Relaxed structures: Ge/Si0.21875Ge0.78125 on Si0.03Ge0.97(001)

Each layer is strained to the substrate's lattice, and an alloy is one quasirandom cell.

Bulk Si0.21875Ge0.78125, strained in its (001) plane (25 Ge and 7 Si atoms), relaxed in r2SCAN+rVV10:
32
Lattice="7.9818 0 0 0 7.9818 0 0 0 11.1313" pbc="T T T"
Ge 0.003 0.022 0.724
Ge 0.01 3.967 0.672
Ge 3.982 3.99 0.702
Si 3.987 0.001 0.751
Si 5.968 0.007 2.067
Ge 1.987 4.011 2.11
Ge 5.995 3.982 2.086
Si 2.013 7.964 2.088
Si 1.994 6.018 3.446
Ge 5.987 6.021 3.449
Ge 1.973 1.964 3.473
Ge 6.01 1.958 3.479
Ge 0.03 6.004 4.835
Ge 3.96 6 4.842
Si 0.005 1.979 4.857
Ge 3.986 1.984 4.864
Ge 0.004 3.968 6.219
Ge 3.986 3.991 6.249
Ge 0.032 0.025 6.255
Ge 3.96 0.002 6.286
Ge 5.995 0.005 7.647
Si 1.987 0.009 7.654
Ge 1.99 3.982 7.658
Ge 5.991 3.986 7.652
Ge 1.995 6.021 9.027
Ge 5.987 5.995 9.049
Ge 1.971 1.96 9.057
Ge 6.01 1.987 9.081
Si 0.009 1.981 10.448
Ge 0.004 5.999 10.44
Ge 3.982 1.957 10.471
Ge 3.987 6.025 10.464

A superlattice of the two layers (84 Ge and 12 Si atoms), relaxed in r2SCAN:
96
Lattice="7.9818 0 0 0 7.9818 0 0 0 33.664" pbc="T T T"
Ge 0.004 0.025 0.693
Ge 0.005 3.969 0.658
Ge 3.986 4.001 0.693
Ge 3.987 7.975 0.716
Ge 1.99 0.004 2.122
Ge 1.988 3.988 2.103
Ge 5.995 3.995 2.092
Ge 5.992 7.979 2.112
Ge 1.995 2 3.531
Ge 5.987 2.001 3.517
Ge 1.987 5.983 3.523
Ge 5.995 5.982 3.523
Ge 3.994 1.999 4.94
Ge 7.979 1.998 4.942
Ge 0 5.984 4.947
Ge 3.991 5.983 4.933
Ge 7.981 0.001 6.358
Ge -0.001 3.99 6.361
Ge 3.992 3.993 6.357
Ge 3.992 7.98 6.354
Ge 1.996 -0.001 7.774
Ge 1.996 3.991 7.773
Ge 5.986 3.991 7.774
Ge 5.987 7.981 7.775
Ge 1.995 1.997 9.19
Ge 5.987 1.997 9.19
Ge 1.995 5.984 9.191
Ge 5.987 5.984 9.191
Ge 0 1.999 10.61
Ge 3.991 1.997 10.604
Ge 0 5.981 10.611
Ge 3.992 5.983 10.606
Ge 0 0 12.019
Ge 3.992 0 12.014
Ge 0 3.99 12.04
Ge 3.992 3.989 12.026
Ge 5.984 0.001 13.431
Ge 1.998 7.98 13.428
Ge 2.004 3.991 13.452
Ge 5.978 3.988 13.455
Ge 2.002 1.982 14.854
Ge 5.98 1.982 14.865
Ge 2.005 5.998 14.857
Ge 5.977 5.998 14.855
Ge 0.006 1.982 16.264
Ge 3.985 1.956 16.291
Ge 3.992 6.024 16.292
Ge 7.98 5.998 16.252
Ge 0.003 3.996 17.649
Si 3.987 0 17.706
Ge 3.988 3.988 17.661
Ge 0.004 7.974 17.697
Si 5.964 0.002 19.029
Ge 1.991 4.016 19.071
Ge 5.99 3.986 19.059
Si 2.017 7.959 19.051
Ge 1.971 1.964 20.431
Ge 6.01 1.955 20.441
Si 2.001 6.018 20.414
Ge 5.979 6.024 20.421
Si 0.006 1.978 21.82
Ge 3.985 1.982 21.826
Ge 0.031 6.005 21.797
Ge 3.958 6.001 21.817
Ge 0.033 0.025 23.221
Ge 0.005 3.967 23.182
Ge 3.986 3.988 23.217
Ge 3.958 0.005 23.255
Si 1.986 0.01 24.622
Ge 5.996 0.006 24.615
Ge 1.989 3.981 24.625
Ge 5.992 3.985 24.619
Ge 1.97 1.959 26.026
Ge 1.994 6.022 25.994
Ge 5.987 5.995 26.018
Ge 6.01 1.987 26.051
Si 0.009 1.981 27.418
Ge 3.98 1.957 27.441
Ge 0.005 6.001 27.411
Ge 3.985 6.026 27.434
Ge 0.004 0.025 28.827
Ge 0.013 3.967 28.771
Ge 3.979 3.99 28.803
Si 3.987 0.002 28.853
Si 5.968 0.009 30.168
Ge 1.987 4.01 30.217
Ge 5.997 3.981 30.18
Si 2.014 7.966 30.191
Si 1.993 6.021 31.548
Ge 5.989 6.018 31.543
Ge 1.973 1.962 31.584
Ge 6.009 1.963 31.579
Ge 0.027 6.005 32.936
Ge 3.964 5.998 32.935
Si 0 1.981 32.962
Ge 3.991 1.988 32.975
